Relaxed surfaces of Ca4EuB3O10 (Cm)

Miller indices refer to the conventional cell with roughly a = 8.1 Å, b = 16.0 Å, c = 3.5 Å, beta = 101.1°. A slab's termination, or an adsorbate's site, needn't be the most stable one. Unless it was free, the lattice is the bulk crystal's, which may come from another functional.

A (20-1) slab (12 B, 16 Ca, 4 Eu and 40 O atoms, net moment 24 μB), relaxed in r2SCAN with the first 36 atoms held:
72
Lattice="9.3562 0 0 4.382 8.2665 0 0 0 25.8973" pbc="T T F"
O 6.051 5.493 10.65
O 0.948 0.743 10.831
O 12.638 7.777 10.831
O 5.544 1.852 11.036
O 9.506 4.235 11.036
B 8.982 0.622 11.197
Eu 7.17 3.634 11.341
Ca 3.88 5.587 11.47
Ca 6.984 7.456 11.47
Ca 1.787 2.728 11.712
Ca 10.491 7.965 11.712
O 8.379 1.623 11.937
B 4.459 2.104 11.856
B 9.791 5.312 11.856
O 4.131 3.396 12.198
O 8.803 6.207 12.198
O 3.683 1.071 12.327
O 11.067 5.514 12.327
O 7.107 3.738 13.57
O 4.338 6.022 13.751
O 6.386 7.255 13.751
O 6.6 0.097 13.956
O 10.562 2.48 13.956
B 5.064 7.133 14.117
Eu 8.226 1.879 14.261
Ca 4.936 3.832 14.39
Ca 8.04 5.701 14.39
Ca 2.843 0.973 14.632
Ca 11.547 6.21 14.632
B 5.515 0.349 14.776
B 10.847 3.557 14.776
O 4.461 8.135 14.857
O 5.187 1.641 15.117
O 9.859 4.452 15.117
O 2.766 3.759 15.247
O 9.122 7.583 15.247
O 5.05 7.157 8
O 7.225 1.201 8.076
O 9.293 2.445 8.076
O 4.509 3.681 8.184
O 8.374 6.007 8.184
B 7.96 2.32 8.338
Eu 6.106 5.401 8.419
Ca 1.518 0.899 8.596
Ca 12.233 7.346 8.596
Ca 5.131 1.591 8.847
Ca 9.93 4.478 8.847
B 3.364 3.862 8.916
B 8.751 7.103 8.916
O 7.311 3.399 9.003
O 2.892 5.125 9.233
O 7.855 8.112 9.233
O 2.648 2.776 9.383
O 10.045 7.227 9.383
O 8.172 1.968 16.554
O 5.392 4.276 16.713
O 7.435 5.506 16.713
O 2.255 0.655 16.873
O 12.104 6.581 16.873
Eu 9.319 0.062 17.135
B 6.095 5.42 17.084
Ca 5.94 2.042 17.241
Ca 9.152 3.974 17.241
Ca 3.217 4.383 17.507
Ca 8.359 7.477 17.507
B 2.529 1.806 17.622
B 10.958 6.878 17.622
O 5.494 6.419 17.799
O 1.534 2.707 17.889
O 10.628 8.179 17.889
O 3.82 2.043 18.002
O 10.144 5.848 18.002

A (010) slab (6 B, 8 Ca, 2 Eu and 20 O atoms, net moment 12 μB), relaxed in r2SCAN:
36
Lattice="3.5667 0 0 -1.593 7.8982 0 0 0 30.8936" pbc="T T F"
O 2.646 2.11 8.102
O 0.84 4.916 8.186
B 0.955 6.11 8.525
Ca 0.863 1.115 8.672
O 1.093 7.276 8.977
Ca 2.653 3.819 9.389
O 0.847 2.783 10.425
O 0.937 0.555 11.231
O -0.712 5.461 11.285
B 0.991 1.921 11.472
Eu 1.096 6.843 11.553
O 1.177 2.437 12.741
Ca -0.624 3.957 13.068
O 1.29 7.692 13.764
O 1.141 5.319 14.003
B 1.559 6.546 14.489
Ca 1.104 1.073 14.553
O 3.005 2.702 15.198
O 2.208 6.651 15.695
Ca 0.307 5.022 16.341
B 2.356 2.597 16.405
O 1.938 1.37 16.891
O 2.087 3.743 17.13
Ca 0.172 0.008 17.825
O 0.38 6.387 18.153
Eu 1.893 2.894 19.34
B 0.194 5.87 19.422
O 0.084 1.512 19.609
O 0.14 4.504 19.663
O 0.051 6.732 20.469
Ca 1.857 7.768 21.504
O 1.89 3.327 21.916
Ca 0.067 5.064 22.221
B 1.752 2.161 22.369
O 1.637 0.967 22.708
O 1.85 6.059 22.792

A (130) slab (9 B, 12 Ca, 3 Eu and 30 O atoms, net moment 18 μB), relaxed in r2SCAN with the first 21 atoms held:
54
Lattice="3.5667 0 0 1.1771 14.3048 0 0 0 28.6957" pbc="T T F"
O 4.045 14.025 11.936
Ca 3.757 2.426 12.113
O 1.993 7.733 12.156
Ca 1.975 5.513 12.842
Eu 3.805 8.875 12.929
O 2.071 3.327 13.653
O 2.074 10.183 13.814
O 2.171 12.563 13.981
O 0.953 1.308 14.197
O 3.724 6.016 14.286
Ca 3.949 14.085 14.267
B 1.407 2.551 14.574
B 2.139 11.327 14.589
B 0.61 6.828 15.3
O 3.951 8.192 15.258
O 1.181 3.019 15.855
O 2.171 11.223 15.961
Ca 2.961 4.497 16.099
O 1.275 6.262 16.363
Ca 2.164 8.968 16.539
O 3.967 14.274 16.583
O 3.586 1.18 7.918
Eu 1.838 2.305 8.645
Ca 1.163 13.329 8.607
O 3.66 3.718 9.29
O 1.234 11.331 9.446
O 3.9 6.101 9.626
O 3.92 9.073 9.808
O 2.924 13.838 9.845
Ca 2.12 7.614 9.85
B 3.777 4.852 10.126
B 4.163 10.362 10.168
B 2.192 0.294 10.911
O 1.958 1.659 10.88
O 3.759 4.628 11.505
O 3.839 10.741 11.501
Ca 2.086 12.155 11.667
Ca 3.924 12.048 17.234
Eu 1.023 1.087 17.315
O 4.073 9.873 18.112
O 2.869 2.441 18.292
O 3.103 4.822 18.409
O 3.001 7.822 18.645
O 2.093 12.633 18.628
Ca 1.275 6.308 18.659
B 3.366 3.593 18.971
B 3.374 9.097 19.05
O 1.01 0.429 19.726
B 2.502 13.363 19.733
O 0.477 3.386 20.133
O 3.079 9.64 20.264
Ca 1.302 11.064 20.317
Ca 2.758 1.595 20.436
O 3.143 12.747 20.75

A (001) slab (9 B, 12 Ca, 3 Eu and 30 O atoms, net moment 18 μB), relaxed in r2SCAN with the first 18 atoms held:
54
Lattice="8.0573 0 0 4.0286 8.0167 0 0 0 25.2851" pbc="T T F"
O 3.585 0 11.226
Ca 4.078 2.938 11.418
Ca 8.106 5.079 11.418
B 4.926 0 11.564
O 5.59 1.195 11.73
O 9.618 6.822 11.73
O 8.192 2.726 12.213
O 4.164 5.291 12.213
Eu 1.695 0 12.611
O 2.391 2.312 12.9
B 9.319 3.111 12.903
B 5.291 4.906 12.903
O 6.419 5.705 12.9
O 5.283 3.708 13.58
O 9.312 4.308 13.58
Ca 6.632 1.812 13.753
Ca 10.66 6.205 13.753
O 8.053 0 14.059
O 4.202 0 7.703
B 5.545 0 8.123
Ca 4.722 2.786 8.122
Ca 8.751 5.231 8.122
O 6.167 1.195 8.354
O 10.196 6.822 8.354
O 8.873 2.913 8.545
O 4.845 5.104 8.545
Eu 2.467 0 9.175
B 1.884 3.196 9.339
B 5.913 4.821 9.339
O 2.988 2.346 9.412
O 7.016 5.671 9.412
O 5.932 3.628 10.029
O 9.961 4.389 10.029
Ca 7.367 1.807 10.203
Ca 3.338 6.21 10.203
O 0.728 0 10.47
O 2.846 0 14.688
B 4.177 0 15.033
Ca 3.355 2.977 15.056
Ca 7.384 5.04 15.056
O 4.857 1.193 15.204
O 8.885 6.824 15.204
O 7.618 2.573 15.697
O 3.59 5.444 15.697
Eu 0.83 0 16.11
B 8.782 2.999 16.372
B 4.754 5.018 16.372
O 1.754 2.102 16.495
O 5.783 5.915 16.495
O 4.8 3.73 16.785
O 8.828 4.287 16.785
Ca 5.993 1.892 17.059
Ca 10.021 6.124 17.059
O 7.112 0 17.383
